Relaxed structures from a DFT study of Mo on Hf's site in free-standing monolayer 1T-HfSe2

They can include metastable forms and reference structures, such as a clean host or a free molecule. Learned potentials proposed many of the starting structures, and made any amorphous part.

A slab (Hf35MoSe72, charge -2, net moment 2 μB), relaxed in r2SCAN+rVV10:
108
Lattice="22.5286 0 0 -11.2643 19.5103 0 0 0 19" pbc="T T F"
Se 1.845 1.063 7.919
Se 5.615 1.073 7.939
Se 9.385 1.079 7.947
Se 13.148 1.079 7.946
Se 16.915 1.073 7.95
Se 20.684 1.063 7.917
Se 0 4.319 7.935
Se 3.738 4.324 7.937
Se 7.507 4.332 7.939
Se 11.266 4.334 7.942
Se 15.026 4.332 7.943
Se 18.79 4.323 7.94
Se -1.87 7.579 7.942
Se 1.871 7.58 7.936
Se 5.629 7.586 7.943
Se 9.387 7.589 7.94
Se 13.144 7.588 7.946
Se 16.901 7.585 7.939
Se -3.753 10.84 7.942
Se 0 10.836 7.939
Se 3.756 10.842 7.944
Se 7.51 10.846 7.944
Se 11.266 10.846 7.943
Se 15.02 10.844 7.941
Se -5.635 14.101 7.945
Se -1.879 14.092 7.94
Se 1.882 14.094 7.949
Se 5.637 14.101 7.946
Se 13.14 14.109 7.942
Se -7.523 17.349 7.939
Se -3.764 17.339 7.942
Se 0.003 17.341 7.948
Se 3.767 17.34 7.948
Se 7.525 17.35 7.945
Se 11.264 17.377 7.919
Se 9.389 14.111 7.95
Hf 7.476 -0.001 9.498
Hf 11.264 -0.001 9.502
Hf 15.053 -0.001 9.505
Hf 18.863 -0.001 9.502
Hf -1.834 3.174 9.498
Hf 1.832 3.175 9.496
Hf 5.606 3.236 9.48
Hf 9.379 3.245 9.495
Hf 13.15 3.245 9.498
Hf 16.922 3.238 9.486
Hf -3.738 6.475 9.496
Hf -0.001 6.474 9.508
Hf 3.738 6.474 9.493
Hf 7.5 6.499 9.493
Hf 11.265 6.504 9.499
Hf 15.029 6.5 9.495
Hf -1.88 9.743 9.498
Hf 1.878 9.743 9.499
Hf -5.632 9.754 9.497
Hf 5.633 9.754 9.498
Hf 9.386 9.764 9.497
Hf 13.145 9.765 9.496
Hf -7.526 13.034 9.499
Hf -3.765 13.008 9.501
Hf -0.001 13.005 9.498
Hf 3.764 13.007 9.505
Hf 7.527 13.034 9.503
Hf 11.265 13.033 9.488
Hf -5.657 16.27 9.513
Hf -1.886 16.263 9.503
Hf 1.885 16.263 9.506
Hf 5.656 16.27 9.52
Hf 9.432 16.333 9.504
Hf 13.097 16.332 9.5
Mo -11.263 19.507 9.5
Hf -7.599 19.507 9.497
Se 1.875 5.397 11.047
Se 0.001 2.129 11.079
Se 3.74 2.158 11.055
Se 7.498 2.168 11.053
Se 11.262 2.168 11.054
Se 15.03 2.169 11.058
Se 18.788 2.159 11.06
Se -1.876 5.399 11.054
Se 5.627 5.407 11.052
Se 9.382 5.415 11.051
Se 13.145 5.417 11.058
Se 16.9 5.408 11.051
Se -3.755 8.663 11.053
Se -0.001 8.662 11.052
Se 3.755 8.662 11.052
Se 7.509 8.667 11.053
Se 11.265 8.672 11.057
Se 15.018 8.668 11.053
Se -5.637 11.922 11.056
Se -1.88 11.918 11.05
Se 1.877 11.918 11.057
Se 5.636 11.92 11.053
Se 9.394 11.927 11.06
Se 13.135 11.927 11.053
Se -7.525 15.182 11.057
Se -3.761 15.174 11.056
Se -0.001 15.172 11.058
Se 3.759 15.174 11.061
Se 7.527 15.182 11.062
Se 11.265 15.187 11.062
Se -9.418 18.442 11.083
Se -5.651 18.433 11.051
Se -1.884 18.428 11.056
Se 1.881 18.428 11.055
Se 5.65 18.434 11.062
Se 9.42 18.443 11.08

A slab (Hf35MoSe72, charge -2, net moment 4 μB), relaxed in r2SCAN+rVV10:
108
Lattice="22.5286 0 0 -11.2643 19.5103 0 0 0 19" pbc="T T F"
Se 1.845 1.069 7.923
Se 5.615 1.075 7.944
Se 9.383 1.082 7.945
Se 16.911 1.074 7.949
Se 20.681 1.067 7.925
Se -0.001 4.325 7.94
Se 3.741 4.33 7.941
Se 7.506 4.335 7.943
Se 11.264 4.336 7.941
Se 15.022 4.334 7.946
Se 18.787 4.328 7.946
Se -1.87 7.582 7.944
Se 1.87 7.582 7.948
Se 5.628 7.588 7.941
Se 9.384 7.59 7.949
Se 13.142 7.588 7.944
Se 16.9 7.586 7.947
Se -3.754 10.841 7.945
Se 0.001 10.837 7.939
Se 3.752 10.842 7.948
Se 7.508 10.843 7.941
Se 11.263 10.844 7.945
Se 15.018 10.843 7.942
Se -5.635 14.099 7.944
Se -1.88 14.092 7.947
Se 1.881 14.091 7.944
Se 9.385 14.106 7.946
Se 13.14 14.109 7.946
Se -7.523 17.35 7.94
Se -3.763 17.34 7.942
Se 0 17.342 7.946
Se 3.764 17.339 7.946
Se 7.519 17.348 7.945
Se 11.261 17.376 7.926
Se 13.145 1.081 7.951
Se 5.634 14.101 7.952
Mo 0 0 9.5
Hf 3.67 0 9.497
Hf 7.481 0.003 9.497
Hf 11.264 0 9.501
Hf 18.856 0 9.503
Hf -1.835 3.183 9.501
Hf 1.84 3.188 9.499
Hf 5.611 3.242 9.483
Hf 13.143 3.248 9.502
Hf 16.916 3.242 9.488
Hf 9.381 3.251 9.498
Hf -3.738 6.482 9.501
Hf 0.003 6.482 9.515
Hf 3.744 6.486 9.501
Hf 7.499 6.503 9.5
Hf 11.262 6.506 9.504
Hf 15.025 6.504 9.501
Hf -1.876 9.748 9.503
Hf 1.882 9.746 9.504
Hf -5.632 9.755 9.5
Hf 5.633 9.755 9.504
Hf 9.382 9.763 9.502
Hf 13.14 9.763 9.499
Hf -3.761 13.007 9.5
Hf 0.003 13.004 9.501
Hf 3.765 13.005 9.506
Hf 7.521 13.024 9.504
Hf 11.261 13.028 9.487
Hf 15.004 13.028 9.499
Hf -5.653 16.271 9.511
Hf -1.881 16.262 9.501
Hf 1.882 16.259 9.506
Hf 5.651 16.266 9.52
Hf 9.421 16.324 9.503
Hf 13.097 16.326 9.499
Hf 3.783 19.508 9.505
Se 0.003 2.133 11.074
Se 3.745 2.161 11.057
Se 7.501 2.169 11.056
Se 11.265 2.168 11.057
Se 15.029 2.17 11.06
Se 18.788 2.16 11.06
Se -1.876 5.4 11.054
Se 1.879 5.402 11.057
Se 5.63 5.408 11.053
Se 9.384 5.418 11.061
Se 13.146 5.418 11.056
Se 16.9 5.41 11.056
Se -3.754 8.666 11.059
Se 0.001 8.665 11.058
Se 3.756 8.665 11.065
Se 7.513 8.667 11.058
Se 11.264 8.673 11.066
Se 15.02 8.668 11.056
Se -5.636 11.923 11.053
Se -1.878 11.922 11.058
Se 1.88 11.92 11.057
Se 5.637 11.922 11.066
Se 9.396 11.929 11.057
Se 13.136 11.928 11.057
Se -7.523 15.182 11.054
Se -3.758 15.176 11.055
Se 0 15.174 11.063
Se 3.759 15.176 11.062
Se 7.525 15.181 11.062
Se 11.266 15.186 11.061
Se -9.417 18.443 11.075
Se -5.648 18.435 11.051
Se -1.882 18.429 11.051
Se 1.881 18.428 11.058
Se 5.65 18.436 11.057
Se 9.42 18.442 11.077

A slab (Hf35MoSe72, charge -2, net moment 2 μB), relaxed in HSE06:
108
Lattice="22.623 0 0 -11.3115 19.5921 0 0 0 19" pbc="T T F"
Se 1.851 1.07 7.926
Se 5.64 1.082 7.939
Se 9.423 1.087 7.948
Se 13.201 1.086 7.943
Se 16.985 1.081 7.949
Se 20.772 1.072 7.924
Se 0.001 4.34 7.939
Se 3.755 4.343 7.943
Se 18.868 4.345 7.943
Se 7.538 4.352 7.944
Se 11.311 4.352 7.944
Se 15.087 4.351 7.942
Se -1.877 7.612 7.945
Se 1.879 7.612 7.937
Se 5.651 7.618 7.946
Se 9.425 7.62 7.936
Se 13.198 7.62 7.942
Se 16.972 7.618 7.936
Se -3.767 10.886 7.939
Se -0.001 10.881 7.938
Se 3.77 10.885 7.939
Se 7.539 10.89 7.94
Se 11.312 10.89 7.936
Se 15.084 10.891 7.937
Se -5.658 14.162 7.941
Se -1.888 14.153 7.933
Se 1.888 14.153 7.941
Se 5.659 14.161 7.937
Se 9.427 14.171 7.943
Se 13.196 14.169 7.934
Se -7.552 17.423 7.936
Se -3.78 17.415 7.942
Se 0.001 17.416 7.942
Se 3.78 17.415 7.944
Se 7.554 17.425 7.941
Se 11.312 17.456 7.924
Mo 0 -0.002 9.498
Hf 7.509 0.001 9.499
Hf 11.312 0 9.501
Hf 15.116 0 9.503
Hf 18.939 0.001 9.502
Hf -1.842 3.191 9.502
Hf 1.838 3.19 9.501
Hf 5.63 3.253 9.487
Hf 9.419 3.261 9.5
Hf 13.204 3.261 9.499
Hf 16.99 3.257 9.487
Hf -3.754 6.505 9.499
Hf 0 6.505 9.513
Hf 3.754 6.503 9.499
Hf 7.532 6.529 9.498
Hf 11.312 6.533 9.499
Hf 15.091 6.531 9.494
Hf -5.656 9.796 9.495
Hf -1.887 9.786 9.5
Hf 1.887 9.786 9.5
Hf 5.656 9.796 9.497
Hf 9.425 9.805 9.492
Hf 13.199 9.808 9.491
Hf -7.557 13.088 9.494
Hf -3.78 13.063 9.498
Hf 0 13.059 9.492
Hf 3.779 13.061 9.498
Hf 7.559 13.088 9.496
Hf 11.31 13.088 9.48
Hf -5.679 16.338 9.509
Hf -1.893 16.331 9.499
Hf 1.891 16.331 9.5
Hf 5.677 16.337 9.514
Hf -9.47 16.401 9.498
Hf 9.467 16.404 9.501
Hf -7.628 19.59 9.498
Se -1.887 11.972 11.049
Se 5.66 11.974 11.049
Se 13.19 11.979 11.047
Se -0.001 2.136 11.075
Se 3.757 2.168 11.059
Se 7.532 2.178 11.057
Se 11.311 2.178 11.058
Se 15.092 2.179 11.058
Se 18.864 2.169 11.062
Se -1.885 5.427 11.061
Se 1.884 5.423 11.053
Se 5.653 5.433 11.061
Se 9.424 5.441 11.054
Se 13.199 5.443 11.06
Se 16.969 5.433 11.053
Se -3.772 8.704 11.054
Se -0.001 8.703 11.057
Se 3.771 8.702 11.054
Se 7.542 8.708 11.054
Se 11.312 8.712 11.053
Se 15.079 8.708 11.052
Se -5.66 11.974 11.056
Se 1.885 11.972 11.057
Se 9.433 11.98 11.057
Se -7.555 15.245 11.053
Se -3.776 15.239 11.054
Se 0 15.237 11.052
Se 3.773 15.238 11.056
Se 7.557 15.246 11.055
Se 11.311 15.25 11.058
Se -9.46 18.519 11.076
Se -5.674 18.51 11.051
Se -1.89 18.505 11.058
Se 1.888 18.504 11.053
Se 5.671 18.509 11.062
Se 9.459 18.52 11.074

A slab (Hf35MoSe72, charge +2), relaxed in HSE06:
108
Lattice="22.623 0 0 -11.3115 19.5921 0 0 0 19" pbc="T T F"
Se 13.213 1.114 7.938
Se 17.009 1.118 7.902
Se 20.817 1.114 7.901
Se -1.884 7.611 7.948
Se 1.891 7.598 7.93
Se 5.662 7.606 7.944
Se -3.778 10.881 7.94
Se 0.003 10.879 7.911
Se 3.785 10.868 7.908
Se 7.571 10.884 7.927
Se 5.678 14.135 7.885
Se -5.662 14.156 7.945
Se -1.889 14.158 7.912
Se 1.889 14.155 7.888
Se 9.471 14.169 7.893
Se -3.784 17.434 7.932
Se -0.006 17.439 7.915
Se 3.768 17.445 7.89
Se 7.554 17.421 7.885
Se 11.36 17.469 7.882
Se 1.753 1.011 8.05
Se 5.609 1.075 7.959
Se 9.421 1.099 7.951
Se -0.021 4.333 7.974
Se 3.732 4.315 7.961
Se 7.532 4.346 7.968
Se 18.886 4.345 7.987
Se 11.316 4.358 7.979
Se 15.093 4.358 7.978
Se 9.434 7.616 7.974
Se 13.2 7.619 7.984
Se 16.961 7.618 7.967
Se 11.322 10.889 7.969
Se 15.077 10.883 7.963
Se 13.203 14.186 7.978
Se -7.57 17.407 7.967
Mo 11.013 19.406 9.199
Hf 3.759 13.054 9.438
Hf 9.357 16.232 9.443
Hf 1.874 16.32 9.443
Hf 5.615 16.304 9.398
Hf 7.434 19.58 9.442
Hf 7.521 0.014 9.51
Hf 11.286 0.01 9.5
Hf 15.031 0.014 9.479
Hf 5.637 3.256 9.517
Hf 9.418 3.27 9.529
Hf 13.195 3.279 9.541
Hf 16.974 3.304 9.532
Hf 3.77 6.504 9.504
Hf 7.54 6.521 9.524
Hf 11.303 6.525 9.543
Hf 15.073 6.538 9.546
Hf -3.781 6.563 9.504
Hf 0.028 6.564 9.495
Hf -5.644 9.801 9.523
Hf -1.878 9.806 9.483
Hf 1.894 9.805 9.47
Hf 5.649 9.766 9.489
Hf 9.436 9.785 9.53
Hf 13.198 9.784 9.542
Hf -7.517 13.032 9.499
Hf 7.525 13.006 9.468
Hf 11.345 13.045 9.522
Hf -3.758 13.065 9.482
Hf -0.004 13.059 9.455
Hf -5.612 16.336 9.49
Hf -1.872 16.33 9.475
Hf -7.57 19.577 9.55
Hf 1.85 3.245 9.562
Hf -1.857 3.374 9.627
Hf -9.318 16.291 9.616
Se -0.046 1.976 10.942
Se -9.633 18.571 10.927
Se 18.877 2.101 11.037
Se 0.012 8.72 11.047
Se 3.771 8.717 11.042
Se -1.866 11.986 11.036
Se 1.898 11.985 11.016
Se 5.663 12.005 11.025
Se -3.758 15.244 11.046
Se 0.016 15.242 11.02
Se 3.788 15.246 10.995
Se 7.545 15.288 11.017
Se 11.262 15.291 11.029
Se -1.878 18.499 11.049
Se 1.919 18.492 11.034
Se 5.709 18.479 11.019
Se 9.586 18.585 10.964
Se 3.752 2.162 11.09
Se 7.526 2.169 11.075
Se 11.313 2.164 11.076
Se 15.105 2.154 11.063
Se 1.875 5.441 11.078
Se 5.64 5.435 11.072
Se 9.419 5.44 11.093
Se 13.204 5.44 11.102
Se 16.991 5.441 11.092
Se -1.866 5.476 11.118
Se -3.75 8.718 11.07
Se 7.53 8.717 11.067
Se 11.311 8.717 11.097
Se 15.095 8.718 11.093
Se -5.642 11.991 11.068
Se 9.416 12.002 11.052
Se 13.205 11.995 11.084
Se -7.508 15.245 11.113
Se -5.667 18.494 11.076

A slab (Hf35MoSe72, charge +1, net moment 1 μB), relaxed in HSE06:
108
Lattice="22.623 0 0 -11.3115 19.5921 0 0 0 19" pbc="T T F"
Se 1.825 1.053 7.919
Se 5.644 1.085 7.922
Se 9.422 1.086 7.943
Se -0.021 4.338 7.925
Se 3.761 4.345 7.923
Se 18.863 4.325 7.947
Se 7.536 4.351 7.939
Se 11.31 4.352 7.95
Se -1.892 7.607 7.941
Se 1.877 7.612 7.935
Se 5.651 7.617 7.943
Se 9.424 7.619 7.95
Se 16.967 7.609 7.948
Se -3.779 10.879 7.941
Se -0.004 10.88 7.939
Se 3.768 10.884 7.944
Se 15.072 10.89 7.948
Se -1.891 14.149 7.939
Se 1.885 14.15 7.945
Se -5.669 14.15 7.941
Se 13.176 14.174 7.946
Se -7.565 17.404 7.923
Se -3.78 17.412 7.934
Se -0.001 17.413 7.944
Se 20.796 1.032 7.971
Se 13.202 1.084 7.953
Se 16.988 1.073 7.967
Se 15.086 4.347 7.953
Se 13.195 7.618 7.954
Se 7.539 10.891 7.953
Se 11.307 10.892 7.953
Se 5.659 14.159 7.955
Se 9.423 14.175 7.967
Se 3.781 17.414 7.955
Se 7.562 17.428 7.967
Se 11.29 17.494 7.97
Hf 3.717 0.001 9.453
Hf 1.858 3.218 9.455
Hf 16.967 3.249 9.51
Hf 20.745 3.238 9.501
Hf 5.638 3.256 9.481
Hf 9.416 3.259 9.501
Hf 13.192 3.258 9.508
Hf 0.002 6.515 9.495
Hf 3.756 6.511 9.492
Hf 7.53 6.526 9.501
Hf 11.305 6.527 9.51
Hf 15.078 6.523 9.511
Hf 18.852 6.518 9.503
Hf -1.889 9.788 9.495
Hf 1.882 9.789 9.499
Hf 5.649 9.792 9.504
Hf 9.417 9.796 9.508
Hf 13.188 9.797 9.511
Hf 16.961 9.792 9.503
Hf -3.779 13.062 9.495
Hf -0.006 13.058 9.497
Hf 3.769 13.059 9.506
Hf 7.542 13.073 9.514
Hf 11.296 13.071 9.51
Hf 15.071 13.066 9.502
Hf -5.668 16.337 9.494
Hf -1.893 16.328 9.499
Hf 1.883 16.327 9.506
Hf 5.661 16.33 9.523
Hf 13.178 16.345 9.499
Hf 9.44 16.367 9.546
Hf -3.794 19.59 9.492
Hf -0.006 19.589 9.504
Hf 3.781 19.588 9.514
Hf 7.582 19.585 9.546
Mo 11.309 19.586 9.499
Se 0.008 2.09 11.029
Se 3.737 2.157 11.035
Se 1.875 5.408 11.037
Se -5.691 18.513 11.036
Se -9.497 18.555 11.03
Se 7.518 2.172 11.051
Se 11.301 2.173 11.063
Se 15.081 2.173 11.071
Se 18.865 2.18 11.078
Se -1.878 5.411 11.057
Se 5.639 5.426 11.051
Se 9.414 5.436 11.061
Se 13.191 5.437 11.067
Se 16.969 5.435 11.064
Se -3.774 8.696 11.058
Se -0.009 8.693 11.053
Se 3.76 8.694 11.053
Se 7.532 8.701 11.063
Se 11.303 8.707 11.067
Se 15.078 8.706 11.064
Se -5.668 11.978 11.057
Se -1.896 11.967 11.052
Se 1.876 11.966 11.057
Se 5.649 11.969 11.064
Se 9.422 11.975 11.071
Se 13.19 11.979 11.064
Se -3.787 15.239 11.052
Se -0.011 15.234 11.057
Se 3.764 15.235 11.067
Se 7.539 15.242 11.081
Se 11.321 15.249 11.077
Se -7.566 15.263 11.057
Se -1.902 18.502 11.053
Se 1.878 18.5 11.064
Se 5.658 18.501 11.081
Se 9.477 18.533 11.08

A slab (Hf35MoSe72, charge +2), relaxed in rev-vdW-DF2:
108
Lattice="22.4991 0 0 -11.2495 19.4848 0 0 0 19" pbc="T T F"
Se 5.622 1.08 7.919
Se 9.383 1.091 7.936
Se 13.154 1.098 7.928
Se 16.913 1.098 7.889
Se -0.011 4.295 7.919
Se 3.73 4.31 7.929
Se 7.494 4.326 7.946
Se 15.006 4.324 7.947
Se 18.76 4.313 7.932
Se -1.869 7.563 7.911
Se 1.872 7.551 7.912
Se 5.635 7.573 7.934
Se 16.859 7.585 7.929
Se -3.763 10.822 7.906
Se -0.003 10.821 7.889
Se 3.758 10.806 7.902
Se 7.525 10.834 7.934
Se 14.969 10.848 7.937
Se -5.65 14.085 7.919
Se -1.884 14.085 7.891
Se 1.879 14.077 7.883
Se 5.643 14.058 7.901
Se 9.413 14.089 7.928
Se -7.568 17.299 7.939
Se -3.772 17.343 7.913
Se -0.007 17.338 7.904
Se 3.752 17.34 7.895
Se 7.531 17.294 7.904
Se 11.23 17.399 7.891
Se 1.79 1.006 7.976
Se 20.742 1.02 7.976
Se 11.253 4.336 7.956
Se 9.377 7.576 7.961
Se 13.123 7.579 7.957
Se 11.246 10.829 7.966
Se 13.082 14.12 7.965
Hf 18.702 0.025 9.419
Hf 5.605 16.235 9.444
Hf 3.718 0.046 9.46
Hf 7.476 0.002 9.524
Hf 11.227 0.009 9.501
Hf 14.967 -0.001 9.502
Hf -1.819 3.241 9.546
Hf 1.841 3.19 9.503
Hf 9.376 3.244 9.525
Hf 5.625 3.255 9.507
Hf 13.137 3.251 9.534
Hf 16.889 3.277 9.519
Hf -3.736 6.475 9.477
Hf 0.004 6.5 9.495
Hf 3.726 6.456 9.501
Hf 7.496 6.496 9.528
Hf 11.241 6.479 9.541
Hf 14.993 6.506 9.523
Hf -5.607 9.727 9.498
Hf -1.881 9.743 9.472
Hf 1.875 9.74 9.47
Hf 5.605 9.71 9.501
Hf 9.381 9.732 9.546
Hf 13.118 9.733 9.54
Hf 7.471 12.942 9.503
Hf -3.755 13.003 9.465
Hf -0.011 12.975 9.456
Hf 3.735 12.99 9.456
Hf 15.013 12.962 9.501
Hf -1.864 16.238 9.475
Hf 1.867 16.228 9.461
Hf 9.329 16.162 9.505
Hf -5.609 16.265 9.484
Mo 11.086 19.199 9.503
Hf 11.256 12.975 9.563
Hf -9.332 16.212 9.587
Se -0.025 2.057 11.033
Se -1.873 11.914 11.042
Se 1.869 11.908 11.038
Se -0.001 15.154 11.042
Se 3.75 15.153 11.038
Se 5.683 18.391 11.041
Se -9.49 18.476 11.032
Se 3.726 2.14 11.086
Se 18.762 2.097 11.066
Se 7.485 2.165 11.089
Se 11.252 2.154 11.093
Se 15.02 2.152 11.082
Se -1.878 5.411 11.084
Se 1.866 5.389 11.075
Se 5.603 5.399 11.089
Se 9.371 5.409 11.109
Se 13.138 5.413 11.107
Se 16.903 5.407 11.088
Se -3.748 8.673 11.063
Se -0.003 8.655 11.053
Se 3.739 8.668 11.066
Se 7.478 8.658 11.098
Se 11.25 8.666 11.117
Se 15.017 8.663 11.095
Se -5.626 11.941 11.072
Se 5.617 11.934 11.069
Se 9.351 11.915 11.104
Se 13.14 11.918 11.11
Se -7.506 15.197 11.115
Se -3.758 15.158 11.053
Se 7.492 15.197 11.08
Se 11.211 15.17 11.104
Se -5.645 18.404 11.071
Se -1.862 18.394 11.071
Se 1.907 18.388 11.064
Se 9.453 18.428 11.115

A slab (Hf35MoSe72, net moment 2 μB), relaxed in rev-vdW-DF2:
108
Lattice="22.4991 0 0 -11.2495 19.4848 0 0 0 19" pbc="T T F"
Se 1.823 1.054 7.899
Se 5.6 1.069 7.923
Se 9.369 1.075 7.926
Se 13.132 1.075 7.929
Se 16.898 1.07 7.928
Se 20.673 1.054 7.901
Se -0.001 4.31 7.924
Se 3.725 4.316 7.923
Se 7.492 4.325 7.914
Se 11.25 4.327 7.92
Se 15.008 4.325 7.919
Se 18.772 4.316 7.928
Se -1.865 7.569 7.937
Se 1.864 7.569 7.935
Se 5.614 7.577 7.926
Se 9.373 7.579 7.918
Se 13.127 7.578 7.92
Se 16.884 7.575 7.929
Se -3.746 10.827 7.935
Se 0 10.821 7.941
Se 3.745 10.828 7.934
Se 7.496 10.836 7.926
Se 11.25 10.834 7.915
Se 15.003 10.834 7.927
Se -5.627 14.086 7.934
Se -1.878 14.074 7.94
Se 1.878 14.075 7.941
Se 5.627 14.088 7.936
Se 9.375 14.101 7.925
Se 13.124 14.1 7.923
Se -7.518 17.331 7.921
Se -3.762 17.315 7.933
Se 0.001 17.316 7.935
Se 3.763 17.317 7.937
Se 7.517 17.332 7.924
Se 11.249 17.379 7.899
Mo 0 0 9.499
Hf 3.653 0 9.498
Hf 7.461 0 9.499
Hf 11.249 0 9.502
Hf 15.038 0 9.505
Hf 18.846 0.001 9.502
Hf -1.827 3.164 9.502
Hf 1.826 3.164 9.499
Hf 5.597 3.232 9.475
Hf 9.365 3.239 9.487
Hf 13.133 3.239 9.49
Hf 16.902 3.232 9.482
Hf -3.731 6.462 9.504
Hf 0 6.463 9.525
Hf 3.731 6.462 9.499
Hf 7.488 6.492 9.486
Hf 11.249 6.495 9.492
Hf 15.011 6.492 9.49
Hf -5.625 9.743 9.503
Hf -1.878 9.731 9.516
Hf 1.878 9.731 9.515
Hf 5.625 9.743 9.501
Hf 9.371 9.755 9.487
Hf 13.127 9.755 9.488
Hf -7.519 13.023 9.5
Hf -3.762 12.993 9.514
Hf 0 12.99 9.511
Hf 3.762 12.994 9.515
Hf 7.519 13.023 9.501
Hf 11.249 13.022 9.476
Hf -1.884 16.246 9.514
Hf 1.884 16.246 9.516
Hf -9.423 16.322 9.499
Hf -5.653 16.253 9.522
Hf 5.653 16.254 9.526
Hf 9.423 16.322 9.501
Se 0.001 2.106 11.1
Se 3.732 2.155 11.075
Se 7.486 2.17 11.065
Se 11.248 2.17 11.07
Se 15.012 2.17 11.07
Se 18.768 2.155 11.081
Se -1.874 5.385 11.078
Se 1.875 5.385 11.076
Se 5.622 5.399 11.065
Se 9.37 5.411 11.062
Se 13.127 5.411 11.064
Se 16.877 5.399 11.07
Se -3.754 8.651 11.077
Se 0 8.65 11.087
Se 3.754 8.651 11.075
Se 7.504 8.658 11.067
Se 11.249 8.664 11.063
Se 14.995 8.658 11.07
Se -5.635 11.91 11.075
Se -1.878 11.907 11.084
Se 1.877 11.906 11.084
Se 5.635 11.91 11.075
Se 9.386 11.917 11.066
Se 13.114 11.917 11.066
Se -7.524 15.17 11.074
Se -3.759 15.161 11.085
Se -0.001 15.158 11.084
Se 3.758 15.16 11.088
Se 7.524 15.17 11.077
Se 11.25 15.176 11.077
Se -9.424 18.431 11.099
Se -5.65 18.416 11.074
Se -1.882 18.411 11.075
Se 1.88 18.411 11.078
Se 5.649 18.416 11.079
Se 9.426 18.432 11.101

A slab (Hf35MoSe72, charge -1, net moment 3 μB), relaxed in rev-vdW-DF2:
108
Lattice="22.4991 0 0 -11.2495 19.4848 0 0 0 19" pbc="T T F"
Se 1.824 1.053 7.902
Se 5.6 1.069 7.927
Se 9.367 1.074 7.926
Se 13.131 1.075 7.925
Se 16.899 1.07 7.925
Se 20.676 1.054 7.902
Se 0 4.31 7.925
Se 3.726 4.315 7.927
Se 7.49 4.324 7.916
Se 11.25 4.327 7.918
Se 15.009 4.325 7.916
Se 18.774 4.315 7.928
Se -1.865 7.569 7.936
Se 1.864 7.569 7.935
Se 5.614 7.575 7.925
Se 9.372 7.578 7.917
Se 13.127 7.578 7.918
Se 16.885 7.576 7.928
Se -3.745 10.827 7.935
Se 0 10.821 7.94
Se 3.745 10.827 7.931
Se 7.496 10.834 7.923
Se 11.25 10.835 7.914
Se 15.004 10.835 7.927
Se -5.627 14.085 7.935
Se -1.878 14.074 7.939
Se 1.877 14.074 7.937
Se 5.626 14.086 7.931
Se 9.376 14.101 7.923
Se 13.124 14.101 7.925
Se -7.517 17.33 7.924
Se -3.762 17.315 7.935
Se 0 17.315 7.932
Se 3.762 17.315 7.932
Se 7.518 17.331 7.921
Se 11.25 17.38 7.9
Mo 0 0 9.5
Hf 3.653 0 9.501
Hf 7.461 0 9.5
Hf 11.249 0 9.498
Hf 15.038 0 9.497
Hf 18.845 0 9.499
Hf -1.827 3.163 9.501
Hf 1.826 3.164 9.501
Hf 5.597 3.231 9.479
Hf 9.366 3.24 9.485
Hf 13.133 3.239 9.485
Hf 16.901 3.232 9.479
Hf -3.73 6.461 9.502
Hf 0 6.463 9.523
Hf 3.731 6.462 9.5
Hf 7.488 6.492 9.485
Hf 11.25 6.495 9.488
Hf 15.011 6.492 9.486
Hf -5.625 9.742 9.5
Hf -1.878 9.731 9.514
Hf 1.877 9.73 9.512
Hf 5.625 9.743 9.496
Hf 9.372 9.754 9.483
Hf 13.127 9.755 9.485
Hf -7.519 13.024 9.499
Hf -3.762 12.993 9.513
Hf 0 12.99 9.508
Hf 3.762 12.993 9.509
Hf 7.52 13.024 9.495
Hf 11.25 13.022 9.476
Hf -1.884 16.246 9.512
Hf 1.883 16.246 9.51
Hf -9.424 16.321 9.499
Hf -5.653 16.254 9.522
Hf 5.651 16.253 9.518
Hf 9.422 16.322 9.497
Se 0 2.106 11.1
Se 3.733 2.155 11.077
Se 7.488 2.17 11.064
Se 11.25 2.17 11.064
Se 15.011 2.169 11.063
Se 18.767 2.154 11.076
Se -1.874 5.385 11.075
Se 1.875 5.385 11.075
Se 5.623 5.4 11.064
Se 9.372 5.411 11.057
Se 13.127 5.411 11.058
Se 16.876 5.399 11.066
Se -3.753 8.651 11.074
Se 0.001 8.65 11.083
Se 3.754 8.651 11.071
Se 7.505 8.658 11.062
Se 11.249 8.664 11.057
Se 14.994 8.657 11.065
Se -5.635 11.91 11.073
Se -1.877 11.906 11.08
Se 1.878 11.907 11.078
Se 5.635 11.909 11.068
Se 9.384 11.916 11.061
Se 13.114 11.915 11.063
Se -7.524 15.17 11.073
Se -3.758 15.16 11.083
Se 0.001 15.158 11.078
Se 3.759 15.16 11.079
Se 7.523 15.169 11.07
Se 11.249 15.175 11.074
Se -9.426 18.432 11.099
Se -5.649 18.415 11.074
Se -1.881 18.41 11.071
Se 1.881 18.41 11.07
Se 5.649 18.415 11.071
Se 9.425 18.431 11.097
